Relaxed crystal structures

CuCo2O4 (P21/c), relaxed in r2SCAN+U:
{"group": "P2_1/c", "cell": {"a": 2.838, "b": 10.135, "c": 8.824, "beta": 91.63}, "sites": [["Cu", "4e", 0.1185, 0.1765, 0.2442], ["Co", "4e", 0.2507, 0.6159, 0.5454], ["Co", "4e", 0.2624, 0.0908, 0.5982], ["O", "4e", 0.2273, 0.7165, 0.9291], ["O", "4e", 0.239, 0.151, 0.8177], ["O", "4e", 0.2397, 0.0384, 0.3913], ["O", "4e", 0.2562, 0.0641, 0.0855]]}
